Relaxed point defects in Cs3AgLa4Te8 (R3m)

Each is one defect in a periodic cell, named by the atoms that it adds and removes. Nearby atoms may have rearranged, and its site needn't be the most stable one. Unless it was free, the lattice is the bulk crystal's, which may come from another functional.

Te in place of one La atom (Ag3Cs9La11Te25, charge +1), relaxed in r2SCAN:
48
Lattice="9.4631 0 0 4.7315 8.1953 0 0 0 27.2043" pbc="T T T"
Te 9.421 5.481 2.764
Te 2.092 1.257 2.88
Te 7.274 1.272 2.874
Te 4.703 5.725 2.883
Te 14.116 8.186 4.337
La 7.126 4.15 4.64
La 11.755 4.13 4.582
La 9.412 8.193 4.563
Te 4.705 2.763 6.207
Te 11.841 6.898 6.248
Te 7.067 6.911 6.338
Te 9.477 2.761 6.372
Ag 9.443 5.514 6.723
Cs 2.388 1.394 9.234
Cs 7.072 1.375 9.205
Cs 4.707 5.469 9.196
Te 4.739 0.007 11.849
Te 9.457 0.002 11.844
Te 7.061 4.086 11.842
Te 2.379 4.103 11.85
La 4.716 2.72 13.576
La 9.458 2.783 13.566
La 7.134 6.807 13.57
La 11.797 6.812 13.594
Te 2.338 1.36 15.394
Te 7.104 1.408 15.413
Te 4.764 5.443 15.416
Te 9.468 5.47 15.375
Ag 14.161 8.17 15.745
Cs 11.821 4.098 18.143
Cs 9.461 8.193 18.139
Cs 7.132 4.116 18.164
Te 4.727 2.729 20.911
Te 9.468 2.738 20.902
Te 7.113 6.827 20.902
Te 11.789 6.807 20.894
La 2.329 1.344 22.601
La 7.135 1.338 22.584
La 9.448 5.448 22.584
La 4.728 5.513 22.58
Te 9.464 0.005 24.438
Te 7.062 4.087 24.463
Te 11.83 4.139 24.476
Te 9.491 8.163 24.474
Ag 4.691 2.697 24.737
Cs 9.455 2.749 27.081
Cs 7.085 6.848 27.085
Cs 11.848 6.858 27.098

Te in place of one La atom (Ag3Cs9La11Te25, charge -1), relaxed in r2SCAN:
48
Lattice="9.4631 0 0 4.7315 8.1953 0 0 0 27.2043" pbc="T T T"
Cs 9.46 2.738 0.122
Cs 7.112 6.918 0.169
Cs 11.813 6.876 0.153
Te 6.546 1.489 2.583
Te 2.989 1.556 2.569
Te 9.455 5.38 2.823
Te 4.731 5.684 2.8
Te 9.423 0.327 2.95
La 2.372 4.082 4.659
La 7.123 4.08 4.709
La 9.453 8.112 4.73
Te 9.501 2.681 6.323
Te 7.115 6.762 6.432
Te 11.81 6.763 6.4
Te 4.741 2.722 6.455
Ag 9.465 5.38 6.868
Cs 2.335 1.341 9.019
Cs 7.155 1.343 9
Cs 4.706 5.482 9.04
Te 4.717 0.006 11.89
Te 2.358 4.086 11.897
Te 7.034 4.065 11.887
Te 14.17 8.186 11.911
La 4.694 2.711 13.575
La 9.433 2.773 13.572
La 7.114 6.795 13.57
La 11.77 6.802 13.588
Te 2.313 1.352 15.432
Te 7.072 1.402 15.448
Te 4.739 5.425 15.447
Te 9.444 5.465 15.409
Ag 14.131 8.157 15.716
Cs 7.111 4.12 18.2
Cs 11.794 4.104 18.177
Cs 9.435 8.194 18.172
Te 4.718 2.736 20.917
Te 9.458 2.752 20.934
Te 7.104 6.836 20.93
Te 11.773 6.818 20.923
La 4.717 5.516 22.641
La 2.323 1.357 22.667
La 7.123 1.351 22.651
La 9.433 5.459 22.659
Te 9.46 0.009 24.438
Te 7.056 4.106 24.476
Te 11.824 4.15 24.482
Te 9.483 8.182 24.475
Ag 4.685 2.712 24.837

Te in place of one La atom (Ag3Cs9La11Te25, charge -3), loosely relaxed in r2SCAN:
48
Lattice="9.4631 0 0 4.7315 8.1953 0 0 0 27.2043" pbc="T T T"
Cs 9.434 2.761 0.077
Cs 7.053 6.905 0.075
Cs 11.846 6.912 0.098
Te 2.355 1.463 2.736
Te 4.739 5.579 2.748
Te 9.445 5.566 2.695
Te 7.082 1.463 2.766
La 4.704 0.131 4.498
La 9.452 0.098 4.47
La 7.061 4.195 4.495
La 11.848 4.203 4.465
Te 9.512 2.805 6.279
Te 4.703 2.856 6.271
Te 11.835 6.945 6.312
Te 7.04 6.957 6.336
Ag 9.429 5.564 6.447
Cs 7.139 1.665 9.009
Cs 2.352 1.476 9.175
Cs 4.628 5.49 9.367
Te 10.087 8.034 11.665
Te 13.59 8.164 11.841
Te 6.956 3.976 11.916
Te 7.213 7.379 11.923
Te 2.285 3.882 11.964
La 4.651 2.451 13.665
La 9.322 2.687 13.798
La 11.777 6.511 13.946
Ag 5.838 7.468 14.473
Te 4.744 5.164 15.495
Te 7.005 1.171 15.567
Te 2.219 1.502 15.645
Te 9.376 5.326 15.595
Cs 7.086 3.961 18.114
Cs 9.266 8.085 18.07
Cs 11.856 4.154 18.182
Te 4.703 2.709 21.016
Te 11.755 6.824 21.037
Te 9.45 2.758 21.053
Te 7.08 6.803 21.05
La 2.317 1.35 22.727
La 7.1 1.351 22.717
La 4.688 5.491 22.713
La 9.422 5.454 22.739
Te 9.443 0.01 24.548
Te 7.053 4.109 24.606
Te 11.786 4.146 24.609
Te 9.459 8.161 24.598
Ag 4.673 2.713 24.731

Cs in place of one Te atom (Ag3Cs10La12Te23, charge +1, atomic moments summing to 0.6 μB), relaxed in r2SCAN:
48
Lattice="9.4631 0 0 4.7315 8.1953 0 0 0 27.2043" pbc="T T T"
Cs 7.094 6.822 0.147
Cs 9.449 2.704 0.16
Cs 11.848 6.871 0.174
Te 2.324 1.346 2.83
Te 7.105 1.373 2.837
Te 4.732 5.482 2.83
Te 9.46 5.463 2.831
La 4.725 0.052 4.544
La 2.405 4.075 4.546
La 14.172 8.19 4.548
La 7.057 4.088 4.564
Te 4.74 2.737 6.388
Te 9.5 2.709 6.419
Te 11.799 6.818 6.401
Te 7.097 6.88 6.411
Ag 9.421 5.439 6.718
Cs 2.437 1.361 9.112
Cs 7.134 1.35 9.09
Cs 4.774 5.446 9.093
Te 2.511 4.023 11.92
Te 7.166 4.018 11.905
Te 9.575 8.169 11.903
Te 4.822 8.138 12.008
La 4.841 2.663 13.63
La 9.571 2.787 13.582
La 7.305 6.716 13.569
La 11.838 6.715 13.606
Ag 4.836 8.12 15.184
Te 2.473 1.308 15.509
Te 7.213 1.335 15.535
Te 4.867 5.376 15.515
Te 9.556 5.407 15.481
Cs 2.41 4.073 18.212
Cs 7.234 4.07 18.234
Cs 9.568 8.108 18.213
Cs 4.989 8.045 18.633
Te 4.78 2.71 20.868
Te 9.534 2.748 20.994
Te 11.855 6.767 20.97
La 7.138 1.335 22.726
La 2.425 1.405 22.792
La 4.697 5.381 22.83
La 9.547 5.386 22.788
Te 7.182 4.084 24.527
Te 9.486 8.093 24.506
Te 4.801 8.161 24.453
Te 11.816 4.105 24.601
Ag 4.782 2.664 24.669

Cs in place of one Te atom (Ag3Cs10La12Te23, charge +3), loosely relaxed in r2SCAN:
48
Lattice="9.4631 0 0 4.7315 8.1953 0 0 0 27.2043" pbc="T T T"
Cs 11.852 6.715 -0.003
Te 2.347 1.238 2.769
Te 7.126 1.246 2.762
Te 4.733 5.374 2.759
Te 9.455 5.338 2.866
La 4.746 0.01 4.377
La 2.483 3.929 4.382
La 6.985 3.929 4.401
La 4.731 8.073 4.449
Ag 9.455 5.336 5.862
Te 4.732 2.616 6.307
Te 9.488 2.608 6.373
Te 11.812 6.72 6.365
Te 7.116 6.756 6.375
Cs 2.466 1.334 8.826
Cs 7.04 1.317 8.813
Cs 4.745 5.294 8.797
Cs 9.469 5.41 9.169
Te 7.141 4.083 11.94
Te 11.796 4.09 11.896
Te 9.46 8.107 11.892
La 4.715 2.682 13.544
La 9.475 2.892 13.789
La 7.287 6.681 13.815
La 11.615 6.676 13.842
Te 2.32 1.3 15.33
Te 7.122 1.348 15.327
Te 4.749 5.431 15.333
Te 9.443 5.391 15.643
Ag 4.697 8.131 15.684
Cs 2.379 3.945 18.586
Cs 7.066 3.959 18.605
Cs 9.443 8.11 18.588
Te 9.46 2.597 21.048
Te 7.1 6.699 21.045
Te 4.72 2.599 21.086
Te 11.798 6.683 21.058
La 2.321 1.21 22.801
La 7.135 1.203 22.78
La 9.439 5.32 22.766
La 4.725 5.384 22.776
Te 2.375 4 24.582
Te 7.059 3.95 24.563
Te 9.49 8.047 24.585
Te 4.731 8.067 24.554
Ag 4.695 2.57 24.963
Cs 9.46 2.613 27.177
Cs 7.094 6.696 27.183

Cs in place of one Te atom (Ag3Cs10La12Te23, charge -1, atomic moments summing to 0.8 μB), relaxed in r2SCAN:
48
Lattice="9.4631 0 0 4.7315 8.1953 0 0 0 27.2043" pbc="T T T"
Cs 7.18 6.797 0.072
Te 6.906 1.55 2.14
Te 9.668 5.427 2.675
Te 2.378 1.238 2.972
Te 4.919 5.621 3.039
La 8.997 0.362 4.125
La 7.289 3.873 4.345
La 5.033 0.101 4.406
La 2.507 4.083 4.557
Ag 9.288 5.666 6.1
Te 9.663 2.605 6.335
Te 4.863 2.796 6.353
Te 11.997 6.87 6.359
Cs 6.207 6.967 6.747
Cs 7.084 1.427 9.137
Cs 2.408 1.618 9.359
Cs 4.26 5.263 9.472
Te 9.397 0.005 11.782
Te 4.676 0.043 11.906
Te 6.97 4.102 11.899
Te 11.683 4.081 12.043
La 7.034 6.841 13.624
La 4.637 2.727 13.687
La 9.329 2.737 13.678
La 11.734 6.854 13.679
Te 2.29 1.372 15.513
Te 6.973 1.411 15.539
Te 4.694 5.437 15.504
Te 9.376 5.482 15.458
Ag 14.088 8.19 15.603
Cs 7.11 4.125 18.201
Cs 11.792 4.111 18.173
Cs 9.419 8.162 18.183
Te 4.779 2.707 20.897
Te 9.511 2.713 20.933
Te 7.165 6.805 20.931
Te 11.846 6.806 20.915
La 2.398 1.323 22.629
La 7.182 1.319 22.635
La 9.505 5.429 22.618
La 4.786 5.48 22.612
Te 2.435 4.112 24.448
Te 4.813 8.171 24.431
Te 7.135 4.074 24.481
Te 9.552 8.121 24.503
Ag 4.768 2.666 24.721
Cs 9.687 2.703 27.152
Cs 12.046 6.712 27.191

Cs in place of one Te atom (Ag3Cs10La12Te23, charge +2, atomic moments summing to 0.4 μB), loosely relaxed in r2SCAN:
48
Lattice="9.4631 0 0 4.7315 8.1953 0 0 0 27.2043" pbc="T T T"
Cs 11.857 6.729 -0.003
Te 2.341 1.245 2.796
Te 7.121 1.255 2.791
Te 4.734 5.378 2.788
Te 9.455 5.352 2.903
La 4.74 0.022 4.444
La 2.477 3.936 4.447
La 6.989 3.935 4.461
La 4.728 8.084 4.495
Ag 9.453 5.348 5.954
Te 4.731 2.628 6.379
Te 9.483 2.611 6.403
Te 11.817 6.73 6.404
Te 7.102 6.758 6.406
Cs 2.441 1.321 8.976
Cs 7.048 1.315 8.968
Cs 4.739 5.309 8.958
Cs 9.463 5.39 9.29
Te 2.35 4.04 11.868
Te 7.122 4.046 11.918
Te 9.466 8.105 11.862
La 4.718 2.651 13.622
La 9.466 2.798 13.755
La 7.225 6.695 13.769
La 11.672 6.668 13.797
Ag 4.72 8.117 15.226
Te 2.382 1.311 15.422
Te 7.075 1.324 15.405
Te 4.744 5.362 15.4
Te 9.451 5.378 15.574
Cs 2.373 3.972 18.441
Cs 9.452 8.109 18.437
Cs 7.078 3.976 18.459
Te 9.463 2.609 21.028
Te 7.102 6.711 21.03
Te 11.797 6.697 21.036
Te 4.722 2.61 21.06
La 7.136 1.219 22.742
La 9.444 5.329 22.728
La 4.727 5.396 22.737
La 2.323 1.22 22.759
Te 4.73 8.078 24.537
Te 2.372 4.013 24.563
Te 7.061 3.966 24.55
Te 9.49 8.052 24.564
Ag 4.694 2.579 24.909
Cs 9.462 2.616 27.186
Cs 7.089 6.715 27.189

Cs in place of one La atom (Ag3Cs10La11Te24, charge -2), relaxed in r2SCAN:
48
Lattice="9.4631 0 0 4.7315 8.1953 0 0 0 27.2043" pbc="T T T"
Cs 9.45 2.691 0.26
Cs 7.052 6.842 0.258
Cs 11.834 6.838 0.253
Te 2.651 1.54 2.549
Te 6.782 1.558 2.534
Te 4.731 5.104 2.538
Te 9.456 5.467 2.749
Cs 14.171 8.191 4.309
La 4.731 0.061 4.476
La 2.409 4.081 4.481
La 7.05 4.08 4.482
Te 4.744 2.753 6.375
Te 9.49 2.801 6.427
Te 7.174 6.835 6.423
Te 11.714 6.781 6.428
Ag 9.418 5.44 6.888
Cs 2.398 1.399 8.921
Cs 7.125 1.373 8.898
Cs 4.74 5.519 8.892
Te 4.74 0.014 11.906
Te 9.458 0 11.918
Te 2.389 4.102 11.906
Te 7.055 4.08 11.896
La 4.718 2.723 13.568
La 9.461 2.784 13.555
La 7.136 6.807 13.56
La 11.795 6.812 13.584
Te 2.34 1.363 15.437
Te 9.466 5.469 15.412
Te 7.097 1.416 15.457
Te 4.764 5.433 15.459
Ag 14.159 8.169 15.701
Cs 7.138 4.122 18.204
Cs 11.812 4.101 18.178
Cs 9.458 8.188 18.172
Te 4.73 2.731 20.874
Te 9.474 2.741 20.903
Te 7.118 6.833 20.9
Te 11.792 6.811 20.884
La 7.129 1.341 22.635
La 9.448 5.449 22.645
La 4.728 5.506 22.629
La 2.341 1.349 22.662
Te 0.002 0.002 24.396
Te 7.072 4.09 24.42
Te 11.837 4.14 24.444
Te 9.496 8.173 24.45
Ag 4.699 2.705 24.854

Cs in place of one La atom (Ag3Cs10La11Te24, charge -1, atomic moments summing to 0.6 μB), relaxed in r2SCAN:
48
Lattice="9.4631 0 0 4.7315 8.1953 0 0 0 27.2043" pbc="T T T"
Cs 9.422 2.712 0.163
Cs 7.063 6.787 0.163
Cs 11.791 6.793 0.152
Te 6.585 1.533 2.5
Te 2.909 1.6 2.475
Te 4.674 5.079 2.54
Te 9.438 5.435 2.8
Cs 9.506 0.078 4.102
La 7.025 4.102 4.542
La 2.416 4.143 4.569
La 9.498 8.183 4.616
Te 4.736 2.738 6.4
Te 9.475 2.802 6.363
Te 7.137 6.83 6.385
Te 11.786 6.803 6.418
Ag 9.433 5.457 6.844
Cs 2.359 1.384 9.004
Cs 7.139 1.39 9.002
Cs 4.755 5.503 9.008
Te 4.741 0.02 11.878
Te 9.463 0.003 11.899
Te 2.391 4.102 11.877
Te 7.065 4.085 11.879
La 4.72 2.725 13.559
La 9.466 2.787 13.553
La 7.142 6.81 13.558
La 11.795 6.812 13.574
Te 2.342 1.364 15.417
Te 7.1 1.412 15.43
Te 4.763 5.437 15.436
Te 9.469 5.472 15.393
Ag 14.161 8.17 15.704
Cs 7.134 4.12 18.196
Cs 11.815 4.102 18.174
Cs 9.46 8.192 18.169
Te 4.726 2.729 20.914
Te 9.467 2.738 20.928
Te 7.108 6.829 20.926
Te 11.791 6.81 20.914
La 7.127 1.339 22.649
La 4.724 5.506 22.645
La 9.445 5.451 22.648
La 2.334 1.346 22.671
Te 9.462 0.001 24.444
Te 7.071 4.089 24.46
Te 11.825 4.132 24.477
Te 9.487 8.17 24.48
Ag 4.695 2.704 24.853

Ag in place of one Te atom (Ag4Cs9La12Te23, charge +1), relaxed in r2SCAN:
48
Lattice="9.4631 0 0 4.7315 8.1953 0 0 0 27.2043" pbc="T T T"
Cs 9.457 2.727 0.005
Cs 7.082 6.83 0.009
Cs 11.868 6.849 0.03
Te 2.333 1.351 2.765
Te 7.11 1.368 2.772
Te 4.738 5.465 2.775
Te 9.459 5.461 2.779
La 4.729 0.047 4.445
La 14.182 8.183 4.449
La 2.401 4.075 4.452
La 7.067 4.078 4.471
Te 4.735 2.736 6.299
Te 9.496 2.701 6.331
Te 11.798 6.821 6.308
Te 7.101 6.874 6.325
Ag 9.424 5.431 6.625
Cs 7.076 1.378 8.929
Cs 4.733 5.454 8.922
Cs 2.423 1.397 8.951
Te 7.109 4.112 11.833
Te 11.83 4.129 11.8
Te 9.481 8.185 11.796
Ag 0.009 0.007 12.01
La 4.712 2.719 13.469
La 9.459 2.869 13.581
La 7.211 6.756 13.598
La 11.713 6.763 13.651
Te 2.341 1.362 15.309
Te 7.111 1.418 15.32
Te 4.769 5.447 15.324
Te 9.475 5.475 15.431
Ag 14.168 8.178 15.518
Cs 4.722 0.025 18.3
Cs 2.375 4.079 18.306
Cs 7.102 4.097 18.331
Te 4.729 2.73 20.931
Te 9.472 2.737 20.928
Te 7.112 6.832 20.926
Te 11.793 6.812 20.923
La 7.137 1.339 22.646
La 9.447 5.449 22.646
La 4.727 5.515 22.639
La 2.331 1.343 22.668
Te 0.003 0.004 24.441
Te 7.066 4.089 24.457
Te 11.836 4.139 24.475
Te 9.496 8.172 24.48
Ag 4.696 2.703 24.812

Ag in place of one Te atom (Ag4Cs9La12Te23, charge +3), loosely relaxed in r2SCAN:
48
Lattice="9.4631 0 0 4.7315 8.1953 0 0 0 27.2043" pbc="T T T"
Cs 9.396 2.693 0.247
Cs 7.066 6.822 0.213
Cs 11.869 6.879 0.289
Te 2.298 1.353 2.785
Te 7.09 1.378 2.808
Te 4.728 5.486 2.803
Te 9.446 5.469 2.761
La 9.429 0.001 4.531
La 4.706 0.054 4.499
La 2.387 4.083 4.504
La 7.053 4.098 4.533
Te 4.723 2.743 6.266
Te 9.488 2.737 6.33
Te 11.777 6.831 6.294
Te 7.1 6.884 6.321
Ag 9.411 5.452 6.702
Cs 7.078 1.375 9.038
Cs 4.719 5.477 9.031
Cs 2.389 1.401 9.05
Te 4.744 0.033 11.791
Te 9.451 0.009 11.816
Te 7.05 4.089 11.772
Te 11.84 4.127 11.78
La 9.462 2.804 13.439
La 7.144 6.812 13.446
La 4.704 2.752 13.458
La 11.785 6.823 13.467
Te 2.324 1.352 15.32
Te 9.468 5.475 15.302
Te 7.106 1.431 15.352
Te 4.785 5.457 15.362
Ag 14.144 8.172 15.618
Cs 2.387 4.084 17.879
Cs 7.182 4.115 17.905
Cs 9.507 8.192 17.851
Te 4.78 2.671 20.867
Te 9.638 2.7 20.941
Te 11.873 6.743 20.855
Ag 4.988 8.021 21.034
La 7.148 1.319 22.577
La 4.678 5.283 22.716
La 2.518 1.441 22.768
La 9.771 5.255 22.836
Te 4.868 8.096 24.194
Te 7.182 4.094 24.321
Te 9.57 8.094 24.43
Te 2.523 4.026 24.677
Ag 4.924 2.608 25

Ag in place of one Te atom (Ag4Cs9La12Te23, charge -1), loosely relaxed in r2SCAN:
48
Lattice="9.4631 0 0 4.7315 8.1953 0 0 0 27.2043" pbc="T T T"
Cs 9.497 2.677 0.093
Cs 7.044 6.827 0.129
Cs 11.912 6.834 0.125
Te 9.498 5.441 2.724
Te 2.347 1.345 2.815
Te 7.021 1.436 2.755
Te 4.742 5.496 2.861
La 9.332 0.06 4.487
La 7.133 4.111 4.547
La 9.439 8.172 4.514
La 2.394 4.063 4.554
Ag 6.985 6.974 6.185
Te 4.773 2.73 6.344
Te 9.525 2.677 6.397
Ag 9.323 5.535 6.4
Te 11.88 6.801 6.389
Cs 2.43 1.321 9.02
Cs 4.799 5.469 9.043
Cs 7.127 1.371 9.062
Te 2.381 4.099 11.844
Te 4.738 0.007 11.858
Te 7.072 4.086 11.86
Te 4.735 8.19 11.85
La 4.716 2.72 13.545
La 9.468 2.773 13.546
La 7.133 6.81 13.557
La 11.801 6.811 13.562
Te 2.349 1.364 15.419
Te 7.094 1.41 15.419
Te 4.757 5.429 15.429
Te 9.474 5.469 15.387
Ag 14.162 8.168 15.675
Cs 7.134 4.117 18.19
Cs 11.818 4.101 18.173
Cs 9.466 8.192 18.164
Te 4.732 2.729 20.892
Te 9.472 2.741 20.918
Te 7.12 6.831 20.914
Te 11.795 6.811 20.906
La 7.132 1.339 22.642
La 9.451 5.448 22.649
La 4.733 5.506 22.63
La 2.341 1.348 22.658
Te 0.011 0 24.444
Te 7.081 4.091 24.478
Te 11.835 4.138 24.49
Te 9.495 8.163 24.501
Ag 4.704 2.703 24.771

Ag in place of one Te atom (Ag4Cs9La12Te23, charge +2, atomic moments summing to 0.4 μB), loosely relaxed in r2SCAN:
48
Lattice="9.4631 0 0 4.7315 8.1953 0 0 0 27.2043" pbc="T T T"
Cs 9.417 2.702 0.274
Cs 7.078 6.819 0.252
Cs 11.863 6.859 0.311
Te 2.327 1.354 2.777
Te 7.099 1.376 2.796
Te 4.735 5.471 2.792
Te 9.459 5.462 2.767
La 4.716 0.048 4.511
La 2.397 4.076 4.515
La 7.059 4.087 4.544
La 14.174 8.186 4.523
Te 4.729 2.738 6.287
Te 9.496 2.719 6.332
Te 11.789 6.822 6.306
Te 7.104 6.874 6.33
Ag 9.422 5.44 6.7
Cs 7.086 1.369 9.048
Cs 4.731 5.466 9.04
Cs 2.405 1.386 9.066
Te 0.006 -0.001 11.814
Te 4.755 0.001 11.786
Te 2.394 4.103 11.779
Te 7.084 4.085 11.774
La 4.738 2.724 13.439
La 9.479 2.788 13.441
La 7.154 6.802 13.449
La 11.807 6.805 13.471
Te 2.352 1.353 15.313
Te 7.117 1.42 15.346
Te 9.478 5.464 15.31
Te 4.796 5.431 15.353
Ag 14.172 8.165 15.599
Cs 4.782 0.007 17.82
Cs 2.395 4.09 17.854
Cs 7.18 4.098 17.856
Te 4.755 2.685 20.896
Te 9.588 2.755 20.947
Te 11.807 6.772 20.854
Ag 4.927 8.07 20.997
La 7.125 1.335 22.6
La 4.671 5.357 22.686
La 2.454 1.414 22.752
La 9.755 5.282 22.842
Te 7.163 4.125 24.319
Te 4.809 8.133 24.283
Te 9.535 8.105 24.428
Te 2.509 4.045 24.633
Ag 4.896 2.625 24.966

Ag in place of one La atom (Ag4Cs9La11Te24, charge -2), loosely relaxed in r2SCAN:
48
Lattice="9.4631 0 0 4.7315 8.1953 0 0 0 27.2043" pbc="T T T"
Cs 9.417 2.739 0.049
Cs 7.043 6.853 0.054
Cs 11.838 6.873 0.082
Te 2.305 1.364 2.772
Te 7.105 1.376 2.79
Te 4.727 5.493 2.79
Te 9.441 5.48 2.762
La 9.436 0.002 4.529
La 4.707 0.063 4.512
La 2.388 4.087 4.515
La 7.05 4.093 4.545
Te 9.489 2.722 6.329
Te 4.709 2.751 6.282
Te 11.783 6.845 6.298
Te 7.089 6.88 6.332
Ag 9.417 5.45 6.703
Cs 7.094 1.434 9.321
Cs 2.314 1.298 9.422
Cs 4.653 5.526 9.382
Te 4.813 0.062 11.747
Te 7.027 4.069 11.828
Te 11.733 4.111 11.848
Te 9.316 0.082 11.871
Ag 8.301 6.178 13.061
La 4.661 2.732 13.63
La 11.769 6.845 13.649
La 9.378 2.781 13.653
Ag 5.722 7.605 14.396
Te 7.035 1.39 15.416
Te 2.281 1.548 15.486
Te 4.557 5.395 15.495
Te 9.481 5.451 15.477
Cs 4.617 0.041 17.913
Cs 7.026 4.174 17.889
Cs 11.735 4.166 18.031
Te 4.676 2.751 21.027
Te 9.411 2.77 21.015
Te 11.73 6.84 21.006
Te 7.06 6.854 21.007
La 2.274 1.37 22.679
La 7.084 1.363 22.67
La 4.673 5.537 22.658
La 9.394 5.482 22.669
Te 9.42 0.021 24.525
Te 7.01 4.114 24.544
Te 11.772 4.173 24.557
Te 9.445 8.185 24.567
Ag 4.633 2.724 24.803

Ag in place of one La atom (Ag4Cs9La11Te24, charge -1, atomic moments summing to 0.6 μB), relaxed in r2SCAN:
48
Lattice="9.4631 0 0 4.7315 8.1953 0 0 0 27.2043" pbc="T T T"
Cs 9.41 2.751 0.057
Cs 7.035 6.861 0.063
Cs 11.819 6.874 0.086
Te 2.298 1.39 2.8
Te 7.087 1.395 2.816
Te 4.713 5.511 2.813
Te 9.417 5.502 2.8
La 9.421 0.022 4.534
La 4.693 0.084 4.525
La 7.037 4.109 4.544
La 11.831 4.125 4.518
Te 4.683 2.787 6.301
Te 11.766 6.875 6.347
Te 9.484 2.742 6.351
Te 7.066 6.893 6.359
Ag 9.399 5.47 6.694
Cs 7.053 1.637 9.202
Cs 2.342 1.335 9.284
Cs 4.636 5.523 9.28
Te 4.841 0.037 11.71
Te 9.293 0.112 11.818
Te 11.777 4.086 11.848
Te 7.001 4.259 11.963
Ag 8.333 6.317 13.249
La 4.677 2.714 13.631
La 11.783 6.844 13.625
La 9.393 2.766 13.651
Ag 5.761 7.433 14.181
Te 2.325 1.337 15.389
Te 7.035 1.38 15.429
Te 4.497 5.397 15.539
Te 9.565 5.399 15.535
Cs 7.028 4.171 18.049
Cs 4.696 0.004 18.06
Cs 2.318 3.95 18.169
Te 4.684 2.731 20.989
Te 9.39 2.765 20.988
Te 7.06 6.849 20.975
Te 11.728 6.812 20.967
La 4.671 5.521 22.639
La 7.073 1.345 22.655
La 2.27 1.368 22.664
La 9.39 5.474 22.652
Te 9.415 0.016 24.478
Te 7.009 4.102 24.511
Te 11.772 4.167 24.522
Te 9.435 8.179 24.529
Ag 4.631 2.717 24.8

La in place of one Te atom (Ag3Cs9La13Te23, charge +1, atomic moments summing to 1 μB), relaxed in r2SCAN:
48
Lattice="9.4631 0 0 4.7315 8.1953 0 0 0 27.2043" pbc="T T T"
Te 6.697 1.46 2.278
Te 9.75 5.489 2.668
Te 4.802 5.719 2.975
Te 2.224 1.042 3.245
La 7.341 3.976 4.084
La 8.847 0.535 4.403
La 4.879 0.027 4.473
La 2.459 4.039 4.553
La 5.847 6.269 5.889
Te 5.005 2.959 6.248
Ag 8.941 5.822 6.29
Te 9.499 2.911 6.387
Te 11.927 6.762 6.402
Cs 7.105 1.428 9.232
Cs 2.388 1.445 9.252
Cs 4.527 5.405 9.511
Te 4.722 0.029 11.912
Te 9.438 0.022 11.9
Te 7.019 4.088 11.932
Te 11.784 4.073 11.975
La 7.112 6.823 13.64
La 4.683 2.715 13.678
La 9.407 2.777 13.676
La 11.771 6.822 13.674
Te 9.445 5.484 15.437
Te 2.298 1.354 15.476
Te 7.068 1.404 15.492
Te 4.75 5.45 15.477
Ag 14.123 8.164 15.845
Cs 2.393 4.095 18.223
Cs 7.165 4.111 18.246
Cs 9.482 8.177 18.228
Te 4.823 2.713 20.917
Te 9.558 2.715 20.923
Te 7.213 6.798 20.923
Te 11.881 6.802 20.918
La 2.44 1.32 22.616
La 7.228 1.33 22.62
La 9.545 5.425 22.619
La 4.825 5.497 22.606
Te 4.851 8.186 24.443
Te 2.469 4.097 24.463
Te 7.156 4.086 24.499
Te 9.599 8.137 24.497
Ag 4.8 2.67 24.789
Cs 9.622 2.671 27.087
Cs 12.068 6.764 27.056
Cs 7.208 6.889 27.171

La in place of one Te atom (Ag3Cs9La13Te23, charge +3), relaxed in r2SCAN:
48
Lattice="9.4631 0 0 4.7315 8.1953 0 0 0 27.2043" pbc="T T T"
Te 6.802 1.391 2.312
Te 9.85 5.558 2.597
Te 2.402 1.171 2.947
Te 5.004 5.624 3.195
La 7.532 3.957 3.926
La 9.062 0.354 4.092
La 2.414 3.96 4.486
La 9.599 8.162 4.469
Te 9.499 2.687 6.22
Te 5.023 2.863 6.227
Ag 8.802 5.65 6.277
Te 11.998 6.718 6.349
La 5.616 5.854 6.359
Cs 7.104 1.41 9.428
Cs 2.358 1.481 9.54
Cs 4.393 5.416 9.786
Te 9.43 0.045 11.961
Te 4.738 0.054 11.984
Te 7.013 4.115 11.979
Te 11.762 4.084 12.105
La 7.116 6.852 13.693
La 4.703 2.726 13.769
La 9.376 2.789 13.763
La 11.768 6.86 13.778
Te 2.298 1.381 15.488
Te 4.761 5.488 15.504
Te 9.438 5.506 15.456
Te 7.085 1.413 15.563
Ag 14.146 8.189 15.946
Cs 4.733 0.02 18.197
Cs 2.397 4.13 18.186
Cs 7.164 4.148 18.215
Te 4.822 2.748 20.91
Te 9.555 2.751 20.88
Te 7.191 6.844 20.879
Te 11.882 6.839 20.881
La 2.434 1.359 22.529
La 7.231 1.363 22.539
La 4.828 5.527 22.523
La 9.528 5.475 22.544
Te 0.125 0.026 24.349
Te 2.476 4.133 24.375
Te 7.154 4.109 24.433
Te 9.602 8.183 24.435
Ag 4.796 2.707 24.697
Cs 9.645 2.721 26.852
Cs 12.081 6.792 26.859
Cs 7.231 6.898 26.93

La in place of one Te atom (Ag3Cs9La13Te23, charge -1), loosely relaxed in r2SCAN:
48
Lattice="9.4631 0 0 4.7315 8.1953 0 0 0 27.2043" pbc="T T T"
Cs 9.571 2.724 0.032
Cs 12.099 6.769 0.055
Cs 7.187 6.907 0.091
Te 7.025 1.385 2.556
Te 9.673 5.552 2.615
Te 2.485 1.464 2.718
Te 4.963 5.624 2.954
La 7.423 3.961 4.285
La 9.367 0.305 4.397
La 4.786 0.09 4.507
La 2.409 4.108 4.473
La 5.674 6.172 6.005
Te 4.949 2.949 6.305
Te 11.888 6.818 6.327
Te 9.659 2.897 6.429
Ag 8.86 5.9 6.461
Cs 2.517 1.271 8.964
Cs 7.231 1.452 8.997
Cs 4.391 5.379 9.387
Te 7.016 4.059 11.905
Te 9.467 8.187 11.902
Te 14.17 8.188 11.891
Te 11.761 4.017 11.973
La 4.687 2.677 13.628
La 9.389 2.735 13.639
La 7.104 6.797 13.595
La 11.771 6.789 13.63
Te 9.439 5.451 15.43
Te 2.309 1.336 15.474
Te 7.044 1.362 15.495
Te 4.74 5.401 15.466
Ag 14.129 8.135 15.717
Cs 2.372 4.092 18.205
Cs 7.147 4.097 18.226
Cs 9.465 8.166 18.207
Te 4.79 2.717 20.894
Te 9.53 2.73 20.929
Te 7.177 6.814 20.927
Te 11.854 6.808 20.909
La 2.412 1.336 22.648
La 7.194 1.332 22.643
La 9.513 5.438 22.643
La 4.79 5.491 22.628
Te 4.819 8.191 24.427
Te 2.437 4.118 24.471
Te 7.138 4.094 24.48
Te 9.573 8.146 24.497
Ag 4.773 2.687 24.758
